Relaxed structures from a DFT study of S substituting for Si at the (112)[1-10] symmetric tilt grain boundary in C11b MoSi2

They can include metastable forms and reference structures, such as a clean host or a free molecule. Learned potentials proposed many of the starting structures, and made any amorphous part.

A periodic cell (Mo56SSi111), relaxed in r2SCAN with the first 20 atoms held:
168
Lattice="9.056 0 0 4.528 9.0347 0 0 0 28.2001" pbc="T T T"
Mo 1.132 0.516 0
Mo 5.66 0.516 0
Mo 5.66 5.033 0
Mo 10.188 5.033 0
Si 3.396 4.014 1.13
Si 7.924 4.014 1.13
Si 7.924 8.532 1.13
Si 12.452 8.532 1.13
Si 5.66 2.734 1.343
Si 10.188 2.734 1.343
Si 5.66 7.251 1.343
Si 10.188 7.251 1.343
Si 5.66 2.734 26.857
Si 10.188 2.734 26.857
Si 5.66 7.251 26.857
Si 10.188 7.251 26.857
Si 3.396 4.014 27.07
Si 7.924 4.014 27.07
Si 7.924 8.532 27.07
Si 12.452 8.532 27.07
Mo 3.403 1.693 2.204
Mo 7.931 1.692 2.205
Mo 3.403 6.21 2.204
Mo 7.931 6.21 2.204
Si 1.139 0.559 2.745
Si 5.667 0.559 2.745
Si 5.667 5.077 2.746
Si 10.195 5.077 2.746
Si 3.405 3.957 3.557
Si 7.934 3.957 3.557
Si 7.934 8.474 3.557
Si 12.462 8.474 3.558
Mo 5.67 2.823 4.095
Mo 10.198 2.823 4.095
Mo 5.67 7.339 4.095
Mo 10.198 7.339 4.095
Si 3.408 1.704 4.744
Si 7.936 1.703 4.745
Si 3.408 6.221 4.745
Si 7.936 6.22 4.744
Si 1.145 0.552 5.41
Si 5.674 0.553 5.412
Si 5.673 5.071 5.412
Si 10.202 5.07 5.413
Mo 3.41 3.957 6.095
Mo 7.94 3.957 6.095
Mo 7.94 8.474 6.091
Mo 12.466 8.474 6.094
Si 5.676 2.838 6.704
Si 10.204 2.836 6.705
Si 5.676 7.355 6.706
Si 10.205 7.353 6.703
Si 3.414 1.689 7.395
Si 7.942 1.687 7.398
Si 3.415 6.207 7.402
Si 7.942 6.205 7.398
Mo 1.152 0.569 8.012
Mo 5.679 0.57 8.02
Mo 5.68 5.086 8.02
Mo 10.207 5.086 8.024
Si 3.418 3.972 8.689
Si 7.945 3.966 8.69
Si 7.942 8.489 8.681
Si 12.475 8.491 8.697
Si 5.68 2.824 9.356
Si 10.212 2.818 9.37
Si 5.681 7.338 9.37
Si 10.215 7.335 9.352
Mo 3.417 1.702 10.021
Mo 7.955 1.696 10.022
Mo 3.428 6.22 10.021
Mo 7.937 6.22 10.018
Si 1.15 0.557 10.524
Si 5.696 0.565 10.542
Si 5.684 5.085 10.549
Si 10.212 5.073 10.552
Si 7.992 8.464 11.304
Si 3.41 3.974 11.358
Si 7.962 3.959 11.366
Si 12.473 8.481 11.377
Mo 5.691 2.849 11.891
Mo 10.219 2.798 11.921
Mo 10.212 7.328 11.89
Mo 5.691 7.423 11.939
Si 3.509 1.801 12.724
Si 7.869 1.782 12.752
Si 3.402 6.321 12.782
Si 7.962 6.293 12.752
Si 5.654 0.486 12.965
Si 10.2 4.996 12.973
Si 5.661 5.054 12.97
S 1.411 0.539 13.123
Mo 7.985 8.519 14.017
Mo 3.389 3.992 14.083
Mo 7.917 4.012 14.095
Mo 12.301 8.492 14.172
Si 0.887 0.525 15.177
Si 5.629 0.491 15.241
Si 5.647 5.029 15.23
Si 10.166 5.016 15.234
Si 7.863 1.791 15.43
Si 7.903 6.315 15.433
Si 3.371 1.768 15.459
Si 3.357 6.289 15.455
Mo 5.628 2.829 16.3
Mo 10.157 2.819 16.289
Mo 10.154 7.332 16.306
Mo 5.636 7.354 16.289
Si 3.367 3.958 16.842
Si 7.9 3.964 16.844
Si 7.886 8.477 16.83
Si 12.407 8.473 16.858
Si 1.12 0.561 17.642
Si 5.636 5.086 17.65
Si 5.63 0.56 17.659
Si 10.161 5.079 17.656
Mo 3.369 1.696 18.18
Mo 7.898 1.7 18.19
Mo 3.374 6.216 18.187
Mo 7.898 6.216 18.19
Si 5.64 2.819 18.841
Si 10.161 2.814 18.836
Si 5.638 7.337 18.837
Si 10.162 7.333 18.848
Si 3.375 3.965 19.51
Si 7.902 3.967 19.508
Si 7.902 8.485 19.505
Si 12.432 8.486 19.51
Mo 1.113 0.565 20.182
Mo 5.639 0.565 20.186
Mo 5.639 5.082 20.185
Mo 10.17 5.082 20.184
Si 3.377 1.683 20.802
Si 7.905 1.686 20.8
Si 3.378 6.203 20.802
Si 7.905 6.203 20.8
Si 5.643 2.834 21.495
Si 10.172 2.832 21.495
Si 5.644 7.352 21.494
Si 10.172 7.351 21.496
Mo 3.38 3.954 22.108
Mo 7.909 3.954 22.109
Mo 7.908 8.472 22.109
Mo 12.437 8.472 22.11
Si 1.118 0.551 22.785
Si 5.646 0.551 22.787
Si 5.647 5.069 22.786
Si 10.174 5.068 22.787
Si 3.384 1.701 23.455
Si 7.912 1.701 23.455
Si 3.384 6.219 23.455
Si 7.912 6.219 23.455
Mo 5.65 2.821 24.107
Mo 10.178 2.821 24.107
Mo 5.65 7.338 24.107
Mo 10.178 7.338 24.108
Si 3.386 3.956 24.643
Si 7.914 3.956 24.643
Si 7.914 8.473 24.643
Si 12.443 8.473 24.643
Si 1.125 0.559 25.452
Si 5.653 0.559 25.453
Si 5.653 5.076 25.452
Si 10.181 5.076 25.452
Mo 3.39 1.692 25.997
Mo 7.918 1.692 25.998
Mo 3.39 6.21 25.998
Mo 7.918 6.21 25.998

A periodic cell (Mo56SSi111), relaxed in r2SCAN with the first 20 atoms held:
168
Lattice="9.056 0 0 4.528 9.0347 0 0 0 28.2001" pbc="T T T"
Mo 1.132 0.516 0
Mo 5.66 0.516 0
Mo 5.66 5.033 0
Mo 10.188 5.033 0
Si 3.396 4.014 1.13
Si 7.924 4.014 1.13
Si 7.924 8.532 1.13
Si 12.452 8.532 1.13
Si 5.66 2.734 1.343
Si 10.188 2.734 1.343
Si 5.66 7.251 1.343
Si 10.188 7.251 1.343
Si 5.66 2.734 26.857
Si 10.188 2.734 26.857
Si 5.66 7.251 26.857
Si 10.188 7.251 26.857
Si 3.396 4.014 27.07
Si 7.924 4.014 27.07
Si 7.924 8.532 27.07
Si 12.452 8.532 27.07
Mo 3.396 1.691 2.204
Mo 7.924 1.691 2.205
Mo 3.396 6.209 2.204
Mo 7.924 6.208 2.204
Si 1.132 0.557 2.742
Si 5.66 0.557 2.742
Si 5.66 5.074 2.742
Si 10.188 5.074 2.742
Si 3.396 3.954 3.554
Si 7.923 3.954 3.554
Si 7.924 8.471 3.555
Si 12.452 8.471 3.555
Mo 5.66 2.819 4.094
Mo 10.188 2.819 4.094
Mo 5.66 7.336 4.094
Mo 10.187 7.336 4.094
Si 3.395 1.699 4.74
Si 7.923 1.699 4.741
Si 3.396 6.217 4.74
Si 7.923 6.215 4.74
Si 1.131 0.548 5.407
Si 5.66 0.548 5.407
Si 5.66 5.064 5.406
Si 10.187 5.064 5.406
Mo 3.395 3.951 6.091
Mo 7.923 3.951 6.091
Mo 7.923 8.47 6.092
Mo 12.451 8.47 6.092
Si 5.66 2.83 6.698
Si 10.186 2.83 6.698
Si 5.66 7.347 6.697
Si 10.187 7.347 6.697
Si 3.395 1.682 7.388
Si 7.923 1.681 7.394
Si 3.395 6.199 7.389
Si 7.923 6.197 7.393
Mo 1.135 0.565 8.018
Mo 5.655 0.565 8.018
Mo 5.659 5.075 8.016
Mo 10.187 5.075 8.016
Si 3.395 3.963 8.674
Si 7.923 3.957 8.679
Si 7.923 8.482 8.676
Si 12.451 8.486 8.68
Si 5.658 7.329 9.347
Si 10.187 7.328 9.347
Si 5.661 2.812 9.354
Si 10.185 2.812 9.354
Mo 3.395 1.693 10.046
Mo 7.923 1.7 10.022
Mo 3.395 6.225 10.003
Mo 7.923 6.206 10.005
Si 1.13 0.549 10.543
Si 5.659 0.549 10.543
Si 5.666 5.075 10.541
Si 10.179 5.075 10.541
Si 3.395 4.03 11.297
Si 7.922 8.405 11.293
Si 12.45 8.461 11.342
Si 7.923 3.959 11.361
Mo 5.63 2.805 11.896
Mo 10.215 2.805 11.896
Mo 5.664 7.331 11.896
Mo 10.181 7.331 11.896
S 3.395 1.835 12.725
Si 7.923 1.799 12.768
Si 3.395 6.289 12.776
Si 7.923 6.304 12.783
Si 1.008 0.468 12.98
Si 5.783 0.467 12.98
Si 5.663 5.012 12.975
Si 10.182 5.012 12.975
Mo 3.394 3.986 14.089
Mo 7.921 4.007 14.095
Mo 7.921 8.538 14.1
Mo 12.45 8.509 14.1
Si 1.169 0.523 15.216
Si 5.619 0.523 15.216
Si 5.655 5.031 15.235
Si 10.19 5.031 15.235
Si 3.394 6.295 15.449
Si 7.922 6.326 15.434
Si 7.923 1.778 15.463
Si 3.394 1.781 15.564
Mo 5.656 2.833 16.306
Mo 10.188 2.833 16.306
Mo 5.656 7.351 16.301
Mo 10.188 7.351 16.301
Si 7.922 3.968 16.848
Si 12.45 8.482 16.841
Si 3.394 3.976 16.856
Si 7.922 8.476 16.856
Si 1.124 0.565 17.656
Si 5.665 0.565 17.656
Si 5.662 5.087 17.66
Si 10.182 5.087 17.66
Mo 3.394 1.704 18.198
Mo 7.922 1.706 18.184
Mo 3.394 6.221 18.188
Mo 7.922 6.223 18.188
Si 5.657 7.34 18.846
Si 10.188 7.34 18.846
Si 5.658 2.822 18.851
Si 10.187 2.822 18.851
Si 3.395 3.973 19.519
Si 7.923 3.973 19.516
Si 7.923 8.489 19.517
Si 12.451 8.491 19.513
Mo 1.13 0.57 20.188
Mo 5.659 0.57 20.188
Mo 5.659 5.087 20.188
Mo 10.186 5.087 20.188
Si 3.395 1.686 20.816
Si 7.923 1.688 20.807
Si 3.395 6.207 20.807
Si 7.923 6.207 20.806
Si 5.659 2.837 21.501
Si 10.187 2.837 21.501
Si 5.659 7.355 21.5
Si 10.187 7.355 21.5
Mo 3.395 3.958 22.113
Mo 7.923 3.957 22.111
Mo 7.923 8.474 22.113
Mo 12.451 8.475 22.112
Si 1.131 0.553 22.791
Si 5.659 0.553 22.791
Si 5.659 5.071 22.791
Si 10.187 5.071 22.791
Si 3.395 1.703 23.46
Si 7.923 1.704 23.459
Si 3.395 6.221 23.459
Si 7.923 6.221 23.459
Mo 5.66 2.822 24.11
Mo 10.187 2.822 24.11
Mo 5.66 7.34 24.11
Mo 10.187 7.34 24.11
Si 3.396 3.958 24.645
Si 7.924 3.958 24.645
Si 7.924 8.474 24.645
Si 12.452 8.475 24.645
Si 1.132 0.56 25.455
Si 5.66 0.56 25.455
Si 5.66 5.077 25.455
Si 10.188 5.077 25.455
Mo 3.396 1.693 25.999
Mo 7.924 1.693 25.999
Mo 3.396 6.21 25.999
Mo 7.924 6.21 25.999

A periodic cell (Mo56SSi111), relaxed in r2SCAN with the first 20 atoms held:
168
Lattice="9.056 0 0 4.528 9.0347 0 0 0 28.2001" pbc="T T T"
Mo 1.132 0.516 0
Mo 5.66 0.516 0
Mo 5.66 5.033 0
Mo 10.188 5.033 0
Si 3.396 4.014 1.13
Si 7.924 4.014 1.13
Si 7.924 8.532 1.13
Si 12.452 8.532 1.13
Si 5.66 2.734 1.343
Si 10.188 2.734 1.343
Si 5.66 7.251 1.343
Si 10.188 7.251 1.343
Si 5.66 2.734 26.857
Si 10.188 2.734 26.857
Si 5.66 7.251 26.857
Si 10.188 7.251 26.857
Si 3.396 4.014 27.07
Si 7.924 4.014 27.07
Si 7.924 8.532 27.07
Si 12.452 8.532 27.07
Mo 3.396 1.691 2.204
Mo 7.924 1.691 2.205
Mo 3.396 6.209 2.203
Mo 7.924 6.209 2.204
Si 1.132 0.557 2.74
Si 5.66 0.557 2.74
Si 5.66 5.075 2.739
Si 10.188 5.075 2.739
Si 3.396 3.955 3.548
Si 7.924 3.955 3.554
Si 7.924 8.472 3.553
Si 12.452 8.472 3.555
Mo 5.66 2.82 4.093
Mo 10.187 2.82 4.093
Mo 5.66 7.338 4.094
Mo 10.188 7.338 4.094
Si 3.396 1.701 4.738
Si 7.924 1.701 4.739
Si 3.396 6.218 4.738
Si 7.924 6.218 4.738
Si 1.13 0.548 5.405
Si 5.66 0.549 5.406
Si 5.66 5.068 5.403
Si 10.187 5.068 5.403
Mo 3.395 3.954 6.077
Mo 7.923 3.955 6.093
Mo 7.923 8.472 6.092
Mo 12.451 8.472 6.095
Si 5.66 2.832 6.69
Si 10.187 2.832 6.69
Si 5.658 7.35 6.696
Si 10.188 7.35 6.696
Si 3.395 1.678 7.391
Si 7.923 1.682 7.389
Si 3.395 6.205 7.399
Si 7.923 6.202 7.388
Mo 1.133 0.564 8.02
Mo 5.658 0.564 8.019
Mo 5.657 5.08 8.015
Mo 10.19 5.08 8.015
Si 3.395 3.954 8.614
Si 7.923 3.973 8.684
Si 7.923 8.471 8.674
Si 12.451 8.477 8.692
Si 5.679 2.814 9.326
Si 10.166 2.814 9.326
Si 5.642 7.336 9.353
Si 10.204 7.336 9.353
Mo 3.395 1.736 10.01
Mo 7.923 1.706 10.024
Mo 3.395 6.184 10.012
Mo 7.923 6.228 10.006
Si 1.138 0.559 10.548
Si 5.652 0.56 10.548
Si 5.732 5.103 10.537
Si 10.114 5.103 10.537
S 3.395 3.871 11.272
Si 12.45 8.461 11.345
Si 7.923 3.951 11.368
Si 7.923 8.481 11.365
Mo 5.609 2.837 11.875
Mo 10.236 2.836 11.874
Mo 5.652 7.344 11.894
Mo 10.194 7.345 11.895
Si 7.923 1.79 12.767
Si 3.395 6.338 12.832
Si 7.923 6.304 12.77
Si 3.395 1.732 12.867
Si 1.116 0.509 12.976
Si 5.673 0.509 12.976
Si 5.67 5.032 12.987
Si 10.175 5.032 12.987
Mo 3.394 4.017 14.107
Mo 7.921 4.02 14.093
Mo 7.922 8.517 14.113
Mo 12.45 8.542 14.097
Si 1.134 0.517 15.24
Si 5.655 0.517 15.24
Si 5.67 5.032 15.244
Si 10.174 5.032 15.244
Si 3.395 1.788 15.48
Si 7.923 1.798 15.464
Si 3.395 6.311 15.466
Si 7.923 6.302 15.466
Mo 5.656 2.833 16.313
Mo 10.189 2.833 16.313
Mo 5.658 7.354 16.31
Mo 10.187 7.354 16.31
Si 3.394 3.975 16.846
Si 7.922 3.966 16.862
Si 7.922 8.484 16.858
Si 12.45 8.486 16.858
Si 1.129 0.568 17.666
Si 5.66 0.568 17.666
Si 5.655 5.085 17.668
Si 10.19 5.085 17.668
Mo 3.395 1.706 18.196
Mo 7.923 1.706 18.197
Mo 3.395 6.223 18.199
Mo 7.923 6.222 18.195
Si 5.658 2.823 18.854
Si 10.187 2.823 18.854
Si 5.659 7.34 18.852
Si 10.186 7.34 18.852
Si 3.395 3.974 19.519
Si 7.923 3.974 19.521
Si 7.923 8.491 19.52
Si 12.451 8.49 19.52
Mo 1.131 0.57 20.194
Mo 5.659 0.57 20.194
Mo 5.659 5.087 20.194
Mo 10.187 5.087 20.195
Si 3.395 1.69 20.812
Si 7.923 1.689 20.811
Si 3.395 6.207 20.811
Si 7.923 6.207 20.811
Si 5.659 2.838 21.504
Si 10.187 2.838 21.504
Si 5.659 7.355 21.503
Si 10.187 7.355 21.503
Mo 3.395 3.958 22.116
Mo 7.923 3.958 22.117
Mo 7.923 8.475 22.116
Mo 12.451 8.475 22.117
Si 1.131 0.554 22.794
Si 5.659 0.554 22.794
Si 5.659 5.072 22.794
Si 10.188 5.072 22.794
Si 3.396 1.704 23.461
Si 7.923 1.704 23.461
Si 3.396 6.222 23.461
Si 7.924 6.222 23.461
Mo 5.66 2.823 24.113
Mo 10.188 2.823 24.113
Mo 5.66 7.34 24.113
Mo 10.188 7.34 24.113
Si 3.396 3.958 24.647
Si 7.924 3.958 24.647
Si 7.924 8.476 24.647
Si 12.452 8.475 24.647
Si 1.132 0.56 25.456
Si 5.66 0.56 25.456
Si 5.66 5.077 25.456
Si 10.188 5.077 25.456
Mo 3.396 1.693 26.001
Mo 7.924 1.693 26.001
Mo 3.396 6.21 26.001
Mo 7.924 6.211 26.001

A periodic cell (Mo56SSi111), relaxed in r2SCAN with the first 20 atoms held:
168
Lattice="9.056 0 0 4.528 9.0347 0 0 0 28.2001" pbc="T T T"
Mo 1.132 0.516 0
Mo 5.66 0.516 0
Mo 5.66 5.033 0
Mo 10.188 5.033 0
Si 3.396 4.014 1.13
Si 7.924 4.014 1.13
Si 7.924 8.532 1.13
Si 12.452 8.532 1.13
Si 5.66 2.734 1.343
Si 10.188 2.734 1.343
Si 5.66 7.251 1.343
Si 10.188 7.251 1.343
Si 5.66 2.734 26.857
Si 10.188 2.734 26.857
Si 5.66 7.251 26.857
Si 10.188 7.251 26.857
Si 3.396 4.014 27.07
Si 7.924 4.014 27.07
Si 7.924 8.532 27.07
Si 12.452 8.532 27.07
Mo 3.396 1.692 2.207
Mo 7.924 1.692 2.207
Mo 3.396 6.21 2.207
Mo 7.924 6.21 2.207
Si 1.132 0.558 2.739
Si 5.66 0.558 2.74
Si 5.66 5.075 2.739
Si 10.188 5.075 2.74
Si 3.396 3.956 3.555
Si 7.924 3.956 3.555
Si 7.924 8.474 3.554
Si 12.451 8.474 3.554
Mo 5.66 2.821 4.096
Mo 10.188 2.822 4.098
Mo 5.66 7.34 4.098
Mo 10.188 7.341 4.098
Si 3.396 1.702 4.74
Si 7.923 1.702 4.74
Si 3.396 6.219 4.74
Si 7.923 6.219 4.74
Si 1.131 0.552 5.402
Si 5.66 0.552 5.407
Si 5.66 5.067 5.405
Si 10.188 5.07 5.406
Mo 3.395 3.954 6.094
Mo 7.924 3.954 6.094
Mo 7.919 8.478 6.095
Mo 12.456 8.478 6.095
Si 5.66 2.831 6.694
Si 10.187 2.837 6.691
Si 5.66 7.355 6.693
Si 10.188 7.356 6.694
Si 3.393 1.685 7.393
Si 7.926 1.685 7.393
Si 3.396 6.202 7.39
Si 7.923 6.202 7.39
Mo 5.659 0.576 8.024
Mo 5.66 5.076 8.013
Mo 10.187 5.101 8.014
Mo 1.131 0.571 8.054
Si 3.403 3.974 8.686
Si 7.915 3.974 8.686
Si 7.941 8.475 8.673
Si 12.433 8.475 8.673
Si 5.659 2.818 9.35
Si 10.187 2.899 9.308
Si 5.659 7.293 9.307
Si 10.187 7.339 9.358
Mo 3.354 1.676 10.024
Mo 7.963 1.676 10.024
Mo 3.404 6.225 10.011
Mo 7.914 6.224 10.012
S 1.131 0.614 10.537
Si 5.659 0.571 10.549
Si 5.659 5.077 10.544
Si 10.187 5.097 10.554
Si 3.393 3.963 11.363
Si 7.925 3.963 11.363
Si 7.979 8.457 11.381
Si 12.394 8.457 11.381
Mo 5.659 2.828 11.882
Mo 10.187 2.815 11.861
Mo 10.187 7.338 11.9
Mo 5.659 7.368 11.865
Si 3.402 1.783 12.778
Si 7.916 1.783 12.777
Si 3.408 6.299 12.77
Si 7.91 6.299 12.771
Si 1.131 0.508 13.021
Si 5.659 0.506 12.981
Si 5.659 5.041 12.971
Si 10.187 5.01 12.981
Mo 3.405 4.009 14.089
Mo 7.911 4.009 14.09
Mo 7.928 8.523 14.095
Mo 12.445 8.522 14.095
Si 5.659 0.511 15.239
Si 5.659 5.025 15.234
Si 10.187 5.032 15.234
Si 1.131 0.514 15.26
Si 3.397 1.789 15.453
Si 7.921 1.789 15.453
Si 3.396 6.304 15.454
Si 7.923 6.304 15.454
Mo 5.659 2.83 16.304
Mo 10.187 2.833 16.305
Mo 5.659 7.346 16.307
Mo 10.187 7.35 16.302
Si 3.395 3.963 16.854
Si 7.923 3.963 16.854
Si 7.922 8.48 16.855
Si 12.452 8.48 16.855
Si 1.131 0.565 17.672
Si 5.659 0.566 17.664
Si 5.659 5.082 17.661
Si 10.187 5.083 17.662
Mo 3.395 1.702 18.191
Mo 7.923 1.702 18.191
Mo 3.395 6.219 18.19
Mo 7.923 6.219 18.19
Si 5.659 2.82 18.85
Si 10.187 2.821 18.85
Si 10.187 7.337 18.848
Si 5.659 7.335 18.85
Si 3.395 3.97 19.517
Si 7.923 3.97 19.517
Si 7.924 8.487 19.518
Si 12.451 8.487 19.518
Mo 1.131 0.567 20.192
Mo 5.659 0.567 20.19
Mo 5.659 5.084 20.19
Mo 10.187 5.085 20.19
Si 3.396 1.687 20.808
Si 7.923 1.687 20.808
Si 3.395 6.204 20.808
Si 7.923 6.204 20.808
Si 5.66 2.835 21.501
Si 10.187 2.836 21.502
Si 5.66 7.353 21.502
Si 10.188 7.353 21.501
Mo 3.396 3.956 22.113
Mo 7.923 3.956 22.113
Mo 7.923 8.473 22.114
Mo 12.451 8.473 22.114
Si 1.132 0.552 22.793
Si 5.66 0.552 22.792
Si 5.66 5.069 22.791
Si 10.188 5.069 22.792
Si 3.396 1.703 23.46
Si 7.924 1.703 23.46
Si 3.396 6.22 23.459
Si 7.924 6.22 23.459
Mo 5.66 2.821 24.111
Mo 10.188 2.821 24.111
Mo 5.66 7.339 24.111
Mo 10.188 7.339 24.111
Si 3.396 3.957 24.645
Si 7.924 3.957 24.645
Si 7.924 8.474 24.645
Si 12.452 8.474 24.645
Si 1.132 0.559 25.455
Si 5.66 0.559 25.455
Si 5.66 5.077 25.455
Si 10.188 5.077 25.455
Mo 3.396 1.692 26
Mo 7.924 1.692 26
Mo 3.396 6.21 26
Mo 7.924 6.21 26

A periodic cell (Mo56SSi111), relaxed in r2SCAN with the first 20 atoms held:
168
Lattice="9.056 0 0 4.528 9.0347 0 0 0 28.2001" pbc="T T T"
Mo 1.132 0.516 0
Mo 5.66 0.516 0
Mo 5.66 5.033 0
Mo 10.188 5.033 0
Si 3.396 4.014 1.13
Si 7.924 4.014 1.13
Si 7.924 8.532 1.13
Si 12.452 8.532 1.13
Si 5.66 2.734 1.343
Si 10.188 2.734 1.343
Si 5.66 7.251 1.343
Si 10.188 7.251 1.343
Si 5.66 2.734 26.857
Si 10.188 2.734 26.857
Si 5.66 7.251 26.857
Si 10.188 7.251 26.857
Si 3.396 4.014 27.07
Si 7.924 4.014 27.07
Si 7.924 8.532 27.07
Si 12.452 8.532 27.07
Mo 3.395 1.692 2.209
Mo 7.924 1.692 2.209
Mo 3.395 6.209 2.208
Mo 7.923 6.209 2.208
Si 1.131 0.559 2.757
Si 5.659 0.559 2.752
Si 5.659 5.077 2.754
Si 10.187 5.076 2.754
Si 3.394 3.955 3.563
Si 7.923 3.955 3.563
Si 7.921 8.473 3.564
Si 12.451 8.473 3.564
Mo 5.658 2.821 4.102
Mo 10.186 2.82 4.106
Mo 5.658 7.338 4.104
Mo 10.186 7.338 4.102
Si 3.393 1.701 4.754
Si 7.922 1.701 4.754
Si 3.394 6.218 4.753
Si 7.922 6.218 4.753
Si 1.129 0.553 5.438
Si 5.657 0.551 5.423
Si 5.657 5.069 5.424
Si 10.185 5.067 5.425
Mo 3.392 3.953 6.104
Mo 7.922 3.953 6.104
Mo 7.921 8.473 6.106
Mo 12.449 8.473 6.106
Si 5.657 2.834 6.713
Si 10.185 2.832 6.723
Si 5.657 7.354 6.718
Si 10.185 7.35 6.715
Si 3.39 1.683 7.414
Si 7.922 1.683 7.414
Si 3.394 6.204 7.409
Si 7.919 6.204 7.409
Mo 5.656 0.566 8.03
Mo 5.656 5.081 8.027
Mo 10.184 5.08 8.036
Mo 1.128 0.568 8.057
Si 3.392 3.965 8.705
Si 7.921 3.965 8.705
Si 7.914 8.488 8.716
Si 12.454 8.488 8.716
Si 5.656 2.821 9.369
Si 10.184 2.79 9.392
Si 10.184 7.332 9.36
Si 5.656 7.353 9.372
Mo 3.386 1.701 10.049
Mo 7.926 1.701 10.049
Mo 3.39 6.214 10.024
Mo 7.921 6.214 10.024
Si 5.655 0.551 10.545
Si 5.656 5.099 10.562
Si 10.184 5.078 10.558
Si 1.127 0.572 10.71
Si 3.393 3.964 11.367
Si 7.918 3.964 11.367
Si 7.895 8.485 11.395
Si 12.472 8.485 11.395
Mo 5.655 2.834 11.898
Mo 5.655 7.322 11.922
Mo 10.183 7.326 11.894
Mo 10.183 2.828 12.023
Si 3.474 1.746 12.74
Si 7.836 1.746 12.741
Si 3.365 6.277 12.743
Si 7.945 6.277 12.743
Si 5.655 0.488 12.957
Si 5.655 5.03 12.968
Si 10.183 5.046 12.977
S 1.129 1.659 14.1
Mo 3.4 4.01 14.1
Mo 7.909 4.01 14.1
Mo 8.098 8.439 14.1
Mo 12.268 8.439 14.1
Si 5.654 8.531 14.1
Si 5.655 0.488 15.243
Si 5.655 5.03 15.232
Si 10.183 5.046 15.222
Si 3.475 1.746 15.46
Si 7.836 1.746 15.459
Si 3.366 6.277 15.457
Si 7.945 6.277 15.457
Mo 10.183 2.828 16.176
Mo 5.655 2.835 16.301
Mo 5.655 7.322 16.277
Mo 10.183 7.327 16.306
Si 3.393 3.964 16.833
Si 7.918 3.964 16.833
Si 7.895 8.485 16.805
Si 12.472 8.485 16.805
Si 1.128 0.572 17.49
Si 5.656 5.099 17.638
Si 10.184 5.078 17.642
Si 5.656 0.551 17.654
Mo 3.386 1.701 18.151
Mo 7.926 1.701 18.151
Mo 3.39 6.214 18.176
Mo 7.921 6.214 18.176
Si 5.656 2.821 18.83
Si 10.184 2.79 18.808
Si 10.184 7.332 18.84
Si 5.656 7.353 18.828
Si 3.392 3.965 19.495
Si 7.921 3.965 19.495
Si 7.915 8.488 19.484
Si 12.454 8.488 19.484
Mo 1.129 0.568 20.142
Mo 5.657 0.566 20.169
Mo 5.657 5.081 20.173
Mo 10.184 5.08 20.164
Si 3.391 1.683 20.786
Si 7.923 1.683 20.786
Si 3.394 6.204 20.791
Si 7.919 6.204 20.791
Si 5.657 2.834 21.486
Si 10.185 2.832 21.477
Si 5.657 7.354 21.481
Si 10.185 7.35 21.485
Mo 3.392 3.953 22.096
Mo 7.922 3.953 22.096
Mo 7.921 8.473 22.094
Mo 12.449 8.473 22.094
Si 1.129 0.553 22.762
Si 5.658 0.551 22.777
Si 5.658 5.069 22.776
Si 10.186 5.067 22.775
Si 3.393 1.701 23.446
Si 7.923 1.701 23.446
Si 3.394 6.219 23.447
Si 7.922 6.219 23.447
Mo 5.658 2.821 24.098
Mo 10.186 2.82 24.094
Mo 5.658 7.338 24.096
Mo 10.186 7.338 24.098
Si 3.394 3.955 24.636
Si 7.923 3.955 24.636
Si 7.922 8.473 24.635
Si 12.451 8.473 24.635
Si 1.131 0.559 25.443
Si 5.659 0.559 25.447
Si 5.659 5.077 25.446
Si 10.187 5.076 25.446
Mo 3.395 1.692 25.991
Mo 7.924 1.692 25.991
Mo 3.395 6.209 25.992
Mo 7.923 6.209 25.992
